Relaxed structures from a DFT study of Sn on Ta's site at the 1/2⟨111⟩ screw dislocation in Ta (Im-3m)

They can include metastable forms and reference structures, such as a clean host or a free molecule. Learned potentials proposed many of the starting structures, and made any amorphous part.

The defect in the dipole's cell (SnTa404), relaxed in PBEsol with the first 222 atoms held:
405
Lattice="20.1175 -20.9409 1.3583 20.1175 20.9409 -1.3583 0 0 8.5265" pbc="T T T"
Ta 20.804 17.443 -1.094
Ta 11.43 10.471 -0.601
Ta 15.443 8.143 -0.408
Ta 23.48 12.792 -0.355
Ta 19.458 5.823 -0.274
Ta 19.456 10.471 -0.34
Ta 19.46 15.12 -0.248
Ta 6.075 5.815 -0.018
Ta 15.485 -1.178 0.117
Ta 10.098 3.543 0.249
Ta 4.705 -1.177 0.336
Ta 10.095 8.146 0.263
Ta 11.452 -3.509 0.509
Ta 14.115 5.815 0.529
Ta 14.104 10.471 0.475
Ta 26.17 12.791 0.496
Ta 11.443 -8.153 0.598
Ta 18.118 8.146 0.607
Ta 22.138 10.472 0.596
Ta 18.118 12.797 0.62
Ta 8.746 1.156 0.714
Ta 4.737 3.485 0.741
Ta 22.138 15.115 0.682
Ta 18.129 3.491 0.756
Ta 7.401 -5.836 0.891
Ta 14.124 1.143 0.868
Ta 18.154 -1.172 1.024
Ta 8.749 5.826 1.104
Ta 18.168 -5.827 1.238
Ta 3.366 -3.504 1.169
Ta 7.351 -1.213 1.179
Ta 22.187 -12.796 1.279
Ta 18.167 -10.471 1.303
Ta 22.187 -8.145 1.292
Ta 14.141 -3.52 1.258
Ta 26.201 -10.47 1.424
Ta 14.135 -8.151 1.41
Ta 12.771 8.145 1.365
Ta 3.385 1.16 1.489
Ta 12.771 3.489 1.484
Ta 16.779 10.472 1.513
Ta 10.095 -5.832 1.634
Ta 10.096 -1.192 1.639
Ta 16.785 5.818 1.579
Ta 20.797 8.15 1.568
Ta 20.796 12.794 1.581
Ta 24.825 15.109 1.56
Ta 20.804 17.443 1.748
Ta 16.803 1.158 1.829
Ta 7.421 3.49 1.853
Ta 6.049 -3.521 2.023
Ta 20.845 -15.119 2.147
Ta 16.823 -3.507 2.117
Ta 12.84 -1.213 2.105
Ta 20.849 -10.471 2.239
Ta 20.847 -5.822 2.173
Ta 11.442 5.825 2.249
Ta 11.43 10.471 2.241
Ta 24.862 -12.799 2.291
Ta 16.826 -8.151 2.261
Ta 2.035 -1.172 2.281
Ta 12.789 -5.837 2.379
Ta 6.066 1.143 2.444
Ta 15.443 8.143 2.435
Ta 28.875 -10.47 2.5
Ta 19.456 10.471 2.502
Ta 23.48 12.792 2.488
Ta 11.444 1.152 2.59
Ta 15.453 3.483 2.594
Ta 19.458 5.823 2.568
Ta 19.46 15.12 2.594
Ta 8.746 -8.153 2.663
Ta 8.739 -3.509 2.764
Ta 6.075 5.815 2.825
Ta 19.502 -3.498 3.03
Ta 15.485 -1.178 2.959
Ta 23.519 -15.124 3.134
Ta 10.098 3.543 3.091
Ta 10.095 8.146 3.105
Ta 19.509 -12.793 3.16
Ta 23.526 -10.471 3.228
Ta 19.508 -8.149 3.173
Ta 15.482 -5.833 3.197
Ta 4.705 -1.177 3.178
Ta 14.104 10.471 3.317
Ta 26.17 12.791 3.339
Ta 27.534 -12.796 3.361
Ta 11.443 -8.153 3.44
Ta 11.452 -3.509 3.352
Ta 14.115 5.815 3.371
Ta 18.118 8.146 3.449
Ta 22.138 10.472 3.438
Ta 18.118 12.796 3.462
Ta 22.138 15.115 3.524
Ta 8.746 1.156 3.556
Ta 4.737 3.485 3.583
Ta 18.129 3.491 3.598
Ta 7.401 -5.836 3.733
Ta 14.124 1.143 3.71
Ta 22.175 -17.45 3.944
Ta 18.154 -1.172 3.866
Ta 8.749 5.826 3.946
Ta 3.366 -3.504 4.011
Ta 7.351 -1.213 4.021
Ta 22.187 -12.796 4.121
Ta 18.167 -10.471 4.145
Ta 22.187 -8.145 4.134
Ta 18.168 -5.827 4.08
Ta 14.141 -3.52 4.1
Ta 12.771 8.145 4.207
Ta 26.201 -10.47 4.266
Ta 14.135 -8.151 4.252
Ta 3.385 1.16 4.331
Ta 12.771 3.489 4.326
Ta 16.785 5.818 4.422
Ta 20.797 8.15 4.41
Ta 16.779 10.472 4.355
Ta 20.796 12.794 4.423
Ta 24.825 15.109 4.402
Ta 10.095 -5.832 4.476
Ta 10.096 -1.192 4.481
Ta 20.804 17.443 4.59
Ta 16.803 1.158 4.671
Ta 7.421 3.49 4.695
Ta 6.049 -3.521 4.865
Ta 12.84 -1.213 4.947
Ta 20.845 -15.119 4.989
Ta 20.846 -5.822 5.015
Ta 16.823 -3.507 4.959
Ta 24.862 -12.799 5.134
Ta 20.849 -10.471 5.081
Ta 16.826 -8.151 5.103
Ta 2.035 -1.172 5.123
Ta 11.441 5.825 5.091
Ta 11.43 10.471 5.083
Ta 12.789 -5.837 5.221
Ta 28.875 -10.47 5.342
Ta 6.066 1.143 5.286
Ta 15.443 8.143 5.277
Ta 19.456 10.471 5.344
Ta 23.48 12.792 5.33
Ta 11.444 1.152 5.432
Ta 15.453 3.483 5.436
Ta 19.458 5.823 5.41
Ta 19.46 15.12 5.436
Ta 8.746 -8.153 5.505
Ta 8.739 -3.509 5.606
Ta 6.075 5.815 5.667
Ta 15.485 -1.178 5.801
Ta 19.502 -3.498 5.872
Ta 10.098 3.543 5.934
Ta 10.094 8.146 5.947
Ta 23.519 -15.124 5.976
Ta 19.509 -12.793 6.002
Ta 19.508 -8.149 6.015
Ta 15.482 -5.833 6.039
Ta 4.705 -1.177 6.02
Ta 23.526 -10.471 6.07
Ta 27.534 -12.796 6.204
Ta 11.452 -3.509 6.194
Ta 14.115 5.815 6.213
Ta 14.104 10.471 6.159
Ta 26.17 12.791 6.181
Ta 11.443 -8.153 6.282
Ta 18.118 8.146 6.291
Ta 22.138 10.472 6.28
Ta 18.118 12.796 6.304
Ta 8.746 1.156 6.398
Ta 4.736 3.485 6.425
Ta 18.129 3.491 6.441
Ta 22.138 15.115 6.365
Ta 7.401 -5.836 6.575
Ta 14.124 1.143 6.553
Ta 18.154 -1.172 6.708
Ta 22.175 -17.45 6.786
Ta 8.749 5.826 6.788
Ta 18.168 -5.827 6.922
Ta 3.366 -3.504 6.854
Ta 14.141 -3.52 6.942
Ta 7.351 -1.213 6.863
Ta 22.187 -12.796 6.963
Ta 18.167 -10.471 6.987
Ta 22.187 -8.145 6.976
Ta 12.771 8.145 7.049
Ta 26.201 -10.47 7.108
Ta 14.135 -8.151 7.094
Ta 3.385 1.16 7.173
Ta 12.771 3.489 7.168
Ta 16.779 10.472 7.197
Ta 24.825 15.109 7.244
Ta 10.095 -5.832 7.318
Ta 10.096 -1.192 7.323
Ta 16.785 5.818 7.263
Ta 20.797 8.15 7.252
Ta 20.796 12.794 7.264
Ta 16.803 1.158 7.513
Ta 7.421 3.49 7.536
Ta 6.049 -3.521 7.707
Ta 20.845 -15.119 7.831
Ta 16.823 -3.507 7.802
Ta 12.839 -1.213 7.789
Ta 20.849 -10.471 7.924
Ta 16.826 -8.151 7.946
Ta 20.847 -5.822 7.858
Ta 11.442 5.825 7.933
Ta 24.862 -12.799 7.976
Ta 2.035 -1.172 7.965
Ta 12.789 -5.837 8.063
Ta 6.066 1.143 8.128
Ta 28.875 -10.47 8.185
Ta 8.746 -8.153 8.347
Ta 11.444 1.152 8.274
Ta 15.453 3.483 8.277
Ta 8.739 -3.509 8.448
Ta 19.502 -3.498 8.715
Ta 23.519 -15.124 8.819
Ta 19.508 -12.793 8.845
Ta 23.526 -10.471 8.913
Ta 19.508 -8.149 8.858
Ta 15.482 -5.833 8.882
Ta 27.534 -12.796 9.046
Ta 22.175 -17.45 9.629
Ta 27.517 10.476 -0.517
Ta 15.443 12.796 -0.405
Ta 23.475 8.157 -0.348
Ta 23.463 3.514 -0.182
Ta 34.273 3.504 -0.153
Ta 19.473 1.162 -0.059
Ta 19.482 19.775 -0.028
Ta 23.495 -1.162 0.095
Ta 27.544 -3.461 0.41
Ta 36.92 -1.161 0.353
Ta 30.192 5.829 0.352
Ta 27.535 -8.139 0.529
Ta 26.164 8.165 0.518
Ta 32.932 1.208 0.572
Sn 30.046 1.28 0.705
Ta 26.123 3.535 0.709
Ta 22.13 5.832 0.678
Ta 31.552 -5.823 0.768
Ta 18.132 17.45 0.771
Ta 31.545 -1.19 0.909
Ta 22.145 1.17 0.903
Ta 32.889 5.811 1.028
Ta 35.574 -3.487 1.097
Ta 26.183 -1.134 1.081
Ta 18.164 -15.114 1.209
Ta 22.178 -3.49 1.152
Ta 28.861 8.168 1.342
Ta 14.127 -12.797 1.412
Ta 26.199 -5.804 1.363
Ta 12.768 12.793 1.367
Ta 35.616 1.181 1.501
Ta 24.822 10.477 1.491
Ta 10.094 -10.468 1.645
Ta 30.21 -8.143 1.626
Ta 30.226 -3.505 1.612
Ta 28.753 3.634 1.57
Ta 24.804 5.845 1.583
Ta 16.788 15.122 1.589
Ta 20.798 3.498 1.724
Ta 24.822 1.183 1.833
Ta 20.83 -19.777 1.897
Ta 34.231 -5.819 1.887
Ta 20.827 -1.168 1.974
Ta 16.825 -17.435 2.062
Ta 34.226 -1.145 2.145
Ta 31.538 3.491 2.089
Ta 31.556 8.146 2.108
Ta 24.86 -3.477 2.16
Ta 28.9 -1.138 2.23
Ta 16.821 -12.792 2.253
Ta 24.864 -8.139 2.307
Ta 27.518 10.478 2.326
Ta 12.788 -10.473 2.438
Ta 38.277 1.171 2.425
Ta 27.483 5.89 2.45
Ta 15.443 12.796 2.436
Ta 28.87 -5.812 2.471
Ta 23.474 8.158 2.495
Ta 27.478 1.219 2.729
Ta 23.471 3.509 2.659
Ta 34.268 3.535 2.69
Ta 32.906 -3.507 2.799
Ta 19.477 1.162 2.783
Ta 19.482 19.775 2.813
Ta 23.508 -1.156 2.935
Ta 19.504 -17.441 2.981
Ta 15.476 -15.109 3.174
Ta 23.525 -5.815 3.164
Ta 36.924 -1.163 3.192
Ta 30.209 5.827 3.186
Ta 15.479 -10.473 3.266
Ta 27.537 -3.485 3.258
Ta 27.537 -8.141 3.371
Ta 33.017 1.205 3.433
Ta 26.166 8.166 3.37
Ta 30.194 1.222 3.549
Ta 22.134 5.83 3.521
Ta 31.553 -5.826 3.609
Ta 26.157 3.521 3.555
Ta 18.134 17.448 3.613
Ta 22.154 1.169 3.738
Ta 31.588 -1.219 3.756
Ta 35.583 -3.493 3.937
Ta 26.202 -1.139 3.918
Ta 32.914 5.833 3.871
Ta 22.183 -3.49 3.995
Ta 18.166 -15.113 4.051
Ta 26.198 -5.812 4.207
Ta 28.87 8.158 4.186
Ta 12.768 12.791 4.21
Ta 14.132 -12.791 4.251
Ta 35.628 1.178 4.348
Ta 24.823 10.476 4.334
Ta 28.842 3.522 4.38
Ta 24.817 5.835 4.43
Ta 16.789 15.121 4.433
Ta 10.096 -10.469 4.488
Ta 30.211 -8.147 4.468
Ta 30.212 -3.525 4.452
Ta 20.802 3.496 4.565
Ta 20.83 -19.777 4.739
Ta 34.234 -5.826 4.729
Ta 24.822 1.174 4.676
Ta 20.83 -1.168 4.815
Ta 16.83 -17.433 4.904
Ta 31.573 3.483 4.919
Ta 24.863 -3.481 5.003
Ta 34.257 -1.167 4.993
Ta 28.901 -1.15 5.049
Ta 31.56 8.145 4.95
Ta 16.824 -12.79 5.096
Ta 24.863 -8.142 5.149
Ta 27.519 10.474 5.169
Ta 12.791 -10.471 5.28
Ta 28.87 -5.821 5.314
Ta 38.279 1.169 5.267
Ta 27.509 5.848 5.277
Ta 23.478 8.155 5.337
Ta 15.443 12.795 5.279
Ta 23.48 3.506 5.498
Ta 34.282 3.524 5.534
Ta 32.909 -3.522 5.645
Ta 19.474 1.161 5.624
Ta 27.501 1.193 5.573
Ta 19.481 19.775 5.657
Ta 19.505 -17.44 5.824
Ta 23.508 -1.165 5.777
Ta 15.483 -15.106 6.019
Ta 23.524 -5.817 6.006
Ta 36.929 -1.167 6.039
Ta 30.205 5.815 6.04
Ta 15.481 -10.472 6.108
Ta 27.536 -3.491 6.094
Ta 27.535 -8.142 6.214
Ta 32.982 1.182 6.25
Ta 26.17 8.157 6.21
Ta 30.17 1.176 6.383
Ta 26.153 3.512 6.39
Ta 22.134 5.829 6.362
Ta 31.551 -5.83 6.452
Ta 18.131 17.448 6.456
Ta 31.59 -1.266 6.572
Ta 22.144 1.168 6.578
Ta 32.908 5.83 6.705
Ta 22.18 -3.492 6.835
Ta 35.576 -3.49 6.786
Ta 26.193 -1.146 6.774
Ta 18.168 -15.113 6.894
Ta 28.863 8.153 7.028
Ta 14.133 -12.791 7.095
Ta 26.197 -5.811 7.051
Ta 12.768 12.793 7.052
Ta 35.614 1.173 7.195
Ta 28.81 3.524 7.223
Ta 24.825 10.473 7.175
Ta 10.096 -10.472 7.329
Ta 30.21 -8.145 7.311
Ta 30.195 -3.519 7.296
Ta 24.812 5.84 7.269
Ta 16.788 15.122 7.274
Ta 20.797 3.499 7.407
Ta 24.769 1.176 7.503
Ta 20.83 -19.777 7.582
Ta 34.232 -5.824 7.571
Ta 16.828 -17.437 7.747
Ta 20.826 -1.169 7.658
Ta 31.565 3.476 7.736
Ta 24.86 -3.478 7.846
Ta 34.225 -1.149 7.844
Ta 31.555 8.146 7.793
Ta 16.824 -12.791 7.939
Ta 28.876 -1.123 7.877
Ta 24.864 -8.14 7.991
Ta 12.79 -10.472 8.123
Ta 38.272 1.168 8.11
Ta 27.504 5.843 8.118
Ta 28.869 -5.814 8.159
Ta 27.359 1.215 8.384
Ta 32.901 -3.512 8.492
Ta 19.503 -17.442 8.666
Ta 23.524 -5.814 8.849
Ta 15.476 -15.11 8.861
Ta 15.479 -10.474 8.952

The defect in the dipole's cell (SnTa404), relaxed in PBEsol with the first 222 atoms held:
405
Lattice="20.1175 -20.9409 1.3583 20.1175 20.9409 -1.3583 0 0 8.5265" pbc="T T T"
Ta 20.804 17.443 -1.094
Ta 27.516 10.471 -0.531
Ta 15.443 8.143 -0.408
Ta 23.48 12.792 -0.355
Ta 19.458 5.823 -0.274
Ta 19.456 10.471 -0.34
Ta 19.46 15.12 -0.248
Ta 6.075 5.815 -0.018
Ta 15.485 -1.178 0.117
Ta 10.098 3.543 0.249
Ta 4.705 -1.177 0.336
Ta 10.095 8.146 0.263
Ta 11.452 -3.509 0.509
Ta 14.115 5.815 0.529
Ta 26.17 12.791 0.496
Ta 11.443 -8.153 0.598
Ta 18.118 8.146 0.607
Ta 22.138 10.472 0.596
Ta 18.118 12.797 0.62
Ta 8.746 1.156 0.714
Ta 4.737 3.485 0.741
Ta 22.138 15.115 0.682
Ta 18.129 3.491 0.756
Ta 7.401 -5.836 0.891
Ta 14.124 1.143 0.868
Ta 8.749 5.826 1.104
Ta 18.167 -15.114 1.217
Ta 18.168 -5.827 1.238
Ta 3.366 -3.504 1.169
Ta 7.351 -1.213 1.179
Ta 22.187 -12.796 1.279
Ta 18.167 -10.471 1.303
Ta 14.141 -3.52 1.258
Ta 14.135 -8.151 1.41
Ta 12.771 8.145 1.365
Ta 3.385 1.16 1.489
Ta 12.771 3.489 1.484
Ta 16.779 10.472 1.513
Ta 24.824 10.471 1.48
Ta 10.094 -10.47 1.628
Ta 10.095 -5.832 1.634
Ta 10.096 -1.192 1.639
Ta 16.785 5.818 1.579
Ta 20.797 8.15 1.568
Ta 20.796 12.794 1.581
Ta 24.825 15.109 1.56
Ta 20.804 17.443 1.748
Ta 16.803 1.158 1.829
Ta 20.829 -19.777 1.908
Ta 7.421 3.49 1.853
Ta 6.049 -3.521 2.023
Ta 20.845 -15.119 2.147
Ta 16.823 -3.507 2.117
Ta 12.84 -1.213 2.105
Ta 20.849 -10.471 2.239
Ta 11.442 5.825 2.249
Ta 16.825 -12.791 2.253
Ta 24.862 -12.799 2.291
Ta 16.826 -8.151 2.261
Ta 2.035 -1.172 2.281
Ta 27.516 10.471 2.311
Ta 12.789 -10.47 2.43
Ta 12.789 -5.837 2.379
Ta 6.066 1.143 2.444
Ta 15.443 8.143 2.435
Ta 19.456 10.471 2.502
Ta 23.48 12.792 2.488
Ta 11.444 1.152 2.59
Ta 15.453 3.483 2.594
Ta 19.458 5.823 2.568
Ta 19.46 15.12 2.594
Ta 8.746 -8.153 2.663
Ta 8.739 -3.509 2.764
Ta 6.075 5.815 2.825
Ta 19.501 -17.442 2.993
Ta 15.485 -1.178 2.959
Ta 23.519 -15.124 3.134
Ta 10.098 3.543 3.091
Ta 10.095 8.146 3.105
Ta 19.509 -12.793 3.16
Ta 19.508 -8.149 3.173
Ta 15.482 -5.833 3.197
Ta 4.705 -1.177 3.178
Ta 15.481 -10.47 3.261
Ta 26.17 12.791 3.339
Ta 27.534 -12.796 3.361
Ta 11.443 -8.153 3.44
Ta 11.452 -3.509 3.352
Ta 14.115 5.815 3.371
Ta 18.118 8.146 3.449
Ta 22.138 10.472 3.438
Ta 18.118 12.796 3.462
Ta 22.138 15.115 3.524
Ta 8.746 1.156 3.556
Ta 4.737 3.485 3.583
Ta 18.129 3.491 3.598
Ta 7.401 -5.836 3.733
Ta 14.124 1.143 3.71
Ta 22.175 -17.45 3.944
Ta 8.749 5.826 3.946
Ta 3.366 -3.504 4.011
Ta 7.351 -1.213 4.021
Ta 18.167 -15.114 4.059
Ta 22.187 -12.796 4.121
Ta 18.167 -10.471 4.145
Ta 18.168 -5.827 4.08
Ta 14.141 -3.52 4.1
Ta 12.771 8.145 4.207
Ta 14.135 -8.151 4.252
Ta 3.385 1.16 4.331
Ta 12.771 3.489 4.326
Ta 24.824 10.471 4.322
Ta 16.785 5.818 4.422
Ta 20.797 8.15 4.41
Ta 16.779 10.472 4.355
Ta 20.796 12.794 4.423
Ta 24.825 15.109 4.402
Ta 10.094 -10.47 4.47
Ta 10.095 -5.832 4.476
Ta 10.096 -1.192 4.481
Ta 20.804 17.443 4.59
Ta 16.803 1.158 4.671
Ta 7.421 3.49 4.695
Ta 20.829 -19.777 4.751
Ta 6.049 -3.521 4.865
Ta 12.84 -1.213 4.947
Ta 20.845 -15.119 4.989
Ta 16.823 -3.507 4.959
Ta 16.824 -12.791 5.095
Ta 24.862 -12.799 5.134
Ta 20.849 -10.471 5.081
Ta 16.826 -8.151 5.103
Ta 2.035 -1.172 5.123
Ta 11.441 5.825 5.091
Ta 12.789 -5.837 5.221
Ta 27.516 10.471 5.153
Ta 12.789 -10.47 5.272
Ta 6.066 1.143 5.286
Ta 15.443 8.143 5.277
Ta 19.456 10.471 5.344
Ta 23.48 12.792 5.33
Ta 11.444 1.152 5.432
Ta 15.453 3.483 5.436
Ta 19.458 5.823 5.41
Ta 19.46 15.12 5.436
Ta 8.746 -8.153 5.505
Ta 8.739 -3.509 5.606
Ta 6.075 5.815 5.667
Ta 19.501 -17.442 5.835
Ta 15.485 -1.178 5.801
Ta 10.098 3.543 5.934
Ta 10.094 8.146 5.947
Ta 23.519 -15.124 5.976
Ta 19.509 -12.793 6.002
Ta 19.508 -8.149 6.015
Ta 15.482 -5.833 6.039
Ta 4.705 -1.177 6.02
Ta 15.481 -10.47 6.103
Ta 27.534 -12.796 6.204
Ta 11.452 -3.509 6.194
Ta 14.115 5.815 6.213
Ta 26.17 12.791 6.181
Ta 11.443 -8.153 6.282
Ta 18.118 8.146 6.291
Ta 22.138 10.472 6.28
Ta 18.118 12.796 6.304
Ta 8.746 1.156 6.398
Ta 4.736 3.485 6.425
Ta 18.129 3.491 6.441
Ta 22.138 15.115 6.365
Ta 7.401 -5.836 6.575
Ta 14.124 1.143 6.553
Ta 22.175 -17.45 6.786
Ta 8.749 5.826 6.788
Ta 18.167 -15.114 6.901
Ta 18.168 -5.827 6.922
Ta 3.366 -3.504 6.854
Ta 14.141 -3.52 6.942
Ta 7.351 -1.213 6.863
Ta 22.187 -12.796 6.963
Ta 18.167 -10.471 6.987
Ta 12.771 8.145 7.049
Ta 14.135 -8.151 7.094
Ta 3.385 1.16 7.173
Ta 12.771 3.489 7.168
Ta 16.779 10.472 7.197
Ta 24.824 10.471 7.163
Ta 24.825 15.109 7.244
Ta 10.094 -10.47 7.313
Ta 10.095 -5.832 7.318
Ta 10.096 -1.192 7.323
Ta 16.785 5.818 7.263
Ta 20.797 8.15 7.252
Ta 20.796 12.794 7.264
Ta 16.803 1.158 7.513
Ta 7.421 3.49 7.536
Ta 20.829 -19.777 7.593
Ta 6.049 -3.521 7.707
Ta 20.845 -15.119 7.831
Ta 16.823 -3.507 7.802
Ta 12.839 -1.213 7.789
Ta 16.824 -12.791 7.938
Ta 20.849 -10.471 7.924
Ta 16.826 -8.151 7.946
Ta 11.442 5.825 7.933
Ta 24.862 -12.799 7.976
Ta 2.035 -1.172 7.965
Ta 12.789 -10.47 8.114
Ta 12.789 -5.837 8.063
Ta 6.066 1.143 8.128
Ta 8.746 -8.153 8.347
Ta 11.444 1.152 8.274
Ta 15.453 3.483 8.277
Ta 8.739 -3.509 8.448
Ta 19.501 -17.442 8.678
Ta 23.519 -15.124 8.819
Ta 19.508 -12.793 8.845
Ta 15.481 -10.47 8.946
Ta 19.508 -8.149 8.858
Ta 15.482 -5.833 8.882
Ta 27.534 -12.796 9.046
Ta 22.175 -17.45 9.629
Ta 11.431 10.466 -0.598
Ta 23.478 8.154 -0.364
Ta 15.448 12.798 -0.392
Ta 23.476 3.512 -0.228
Ta 19.476 1.163 -0.069
Ta 34.255 3.518 -0.124
Ta 19.475 19.779 -0.01
Ta 30.188 1.209 0.285
Ta 30.213 5.831 0.265
Ta 36.915 -1.158 0.405
Ta 27.534 -8.153 0.544
Ta 27.53 -3.563 0.481
Ta 26.17 8.157 0.487
Ta 14.106 10.47 0.475
Ta 26.151 3.55 0.634
Ta 32.932 1.223 0.726
Ta 22.135 5.831 0.657
Ta 31.564 -5.84 0.8
Ta 18.131 17.453 0.796
Ta 22.152 1.171 0.864
Ta 18.156 -1.173 1.023
Ta 26.204 -1.144 1.018
Ta 32.906 5.838 1.009
Ta 22.185 -3.489 1.14
Ta 35.568 -3.485 1.154
Ta 31.556 -1.163 1.169
Ta 22.186 -8.145 1.293
Ta 28.865 8.155 1.297
Ta 14.136 -12.79 1.402
Ta 26.199 -10.474 1.429
Ta 26.184 -5.842 1.396
Ta 28.855 3.513 1.372
Ta 12.776 12.791 1.384
Ta 24.822 5.838 1.539
Ta 30.214 -8.157 1.647
Ta 35.594 1.177 1.56
Ta 16.786 15.127 1.608
Ta 30.24 -3.583 1.697
Ta 20.803 3.499 1.706
Ta 24.826 1.178 1.762
Ta 34.236 -5.819 1.919
Ta 20.832 -1.165 1.957
Ta 31.568 3.52 1.984
Ta 16.82 -17.438 2.088
Ta 24.869 -3.479 2.146
Ta 31.562 8.157 2.078
Ta 20.85 -5.821 2.175
Ta 28.882 -1.173 2.189
Ta 11.431 10.467 2.244
Ta 24.859 -8.145 2.316
Ta 34.24 -1.143 2.294
Ta 27.521 5.843 2.354
Ta 28.875 -10.474 2.506
Ta 28.865 -5.839 2.515
Ta 38.27 1.174 2.458
Ta 23.478 8.154 2.477
Ta 15.448 12.797 2.45
Ta 27.47 1.216 2.6
Ta 23.478 3.509 2.614
Ta 34.256 3.519 2.718
Ta 19.475 1.163 2.773
Ta 19.478 19.778 2.832
Ta 32.895 -3.496 2.892
Ta 23.499 -1.156 2.901
Ta 19.504 -3.499 3.029
Ta 30.196 1.194 3.12
Ta 30.213 5.838 3.106
Ta 15.482 -15.108 3.182
Ta 23.525 -10.472 3.231
Ta 23.523 -5.811 3.169
Ta 36.921 -1.156 3.248
Ta 27.547 -3.492 3.292
Ta 26.171 8.157 3.328
Ta 14.107 10.468 3.317
Ta 27.536 -8.147 3.39
Ta 26.161 3.536 3.467
Ta 22.134 5.83 3.498
Ta 31.566 -5.835 3.65
Ta 32.951 1.212 3.562
Ta 18.133 17.452 3.638
Ta 22.15 1.175 3.706
Ta 26.183 -1.126 3.848
Ta 18.153 -1.173 3.864
Ta 32.906 5.836 3.853
Ta 22.183 -3.49 3.983
Ta 35.574 -3.483 3.998
Ta 31.55 -1.166 3.997
Ta 22.188 -8.144 4.137
Ta 28.865 8.154 4.14
Ta 14.136 -12.789 4.244
Ta 26.192 -5.816 4.228
Ta 28.854 3.525 4.221
Ta 12.776 12.793 4.223
Ta 26.199 -10.471 4.272
Ta 35.599 1.178 4.403
Ta 24.82 5.842 4.377
Ta 30.212 -8.149 4.487
Ta 30.21 -3.534 4.523
Ta 20.799 3.501 4.547
Ta 16.788 15.127 4.45
Ta 24.807 1.188 4.601
Ta 34.237 -5.812 4.762
Ta 20.826 -1.164 4.8
Ta 31.565 3.512 4.819
Ta 16.822 -17.436 4.929
Ta 31.562 8.155 4.921
Ta 20.849 -5.819 5.016
Ta 24.865 -3.469 4.999
Ta 28.854 -1.121 4.991
Ta 34.249 -1.144 5.128
Ta 11.432 10.467 5.085
Ta 24.862 -8.139 5.159
Ta 27.516 5.847 5.197
Ta 28.874 -10.471 5.348
Ta 38.271 1.174 5.3
Ta 23.48 8.152 5.32
Ta 15.448 12.797 5.292
Ta 28.868 -5.82 5.354
Ta 27.447 1.271 5.422
Ta 23.474 3.517 5.454
Ta 19.473 1.165 5.616
Ta 34.253 3.517 5.561
Ta 32.89 -3.489 5.741
Ta 23.478 -1.149 5.733
Ta 19.476 19.778 5.675
Ta 19.502 -3.499 5.872
Ta 30.208 1.201 5.946
Ta 15.482 -15.109 6.024
Ta 23.525 -5.811 6.011
Ta 30.21 5.834 5.951
Ta 23.526 -10.469 6.072
Ta 27.545 -3.474 6.124
Ta 36.923 -1.158 6.092
Ta 27.534 -8.144 6.231
Ta 26.172 8.157 6.171
Ta 14.107 10.468 6.159
Ta 26.157 3.536 6.318
Ta 22.133 5.831 6.341
Ta 32.953 1.191 6.398
Ta 31.577 -5.856 6.48
Ta 18.13 17.451 6.481
Ta 22.145 1.178 6.551
Ta 18.154 -1.172 6.707
Ta 26.131 -1.106 6.66
Ta 32.903 5.832 6.695
Ta 22.179 -3.49 6.826
Ta 35.568 -3.48 6.84
Ta 31.561 -1.184 6.83
Ta 22.187 -8.144 6.978
Ta 28.865 8.158 6.982
Ta 14.135 -12.791 7.086
Ta 26.199 -10.47 7.113
Ta 26.2 -5.804 7.07
Ta 28.845 3.512 7.068
Ta 12.776 12.79 7.072
Ta 35.596 1.178 7.246
Ta 24.821 5.841 7.217
Ta 30.212 -8.156 7.33
Ta 16.79 15.125 7.292
Ta 30.238 -3.596 7.356
Ta 24.814 1.2 7.447
Ta 20.8 3.501 7.39
Ta 34.242 -5.82 7.604
Ta 20.831 -1.165 7.647
Ta 31.56 3.501 7.668
Ta 16.82 -17.436 7.771
Ta 24.863 -3.478 7.836
Ta 31.56 8.154 7.762
Ta 20.848 -5.821 7.859
Sn 28.823 -1.195 7.857
Ta 24.861 -8.141 7.995
Ta 34.226 -1.144 7.971
Ta 27.518 5.849 8.04
Ta 38.269 1.172 8.142
Ta 28.875 -10.474 8.19
Ta 28.879 -5.845 8.196
Ta 27.443 1.25 8.286
Ta 32.883 -3.5 8.572
Ta 23.518 -1.156 8.585
Ta 19.504 -3.5 8.714
Ta 15.48 -15.11 8.866
Ta 23.526 -10.471 8.915
Ta 23.52 -5.816 8.852
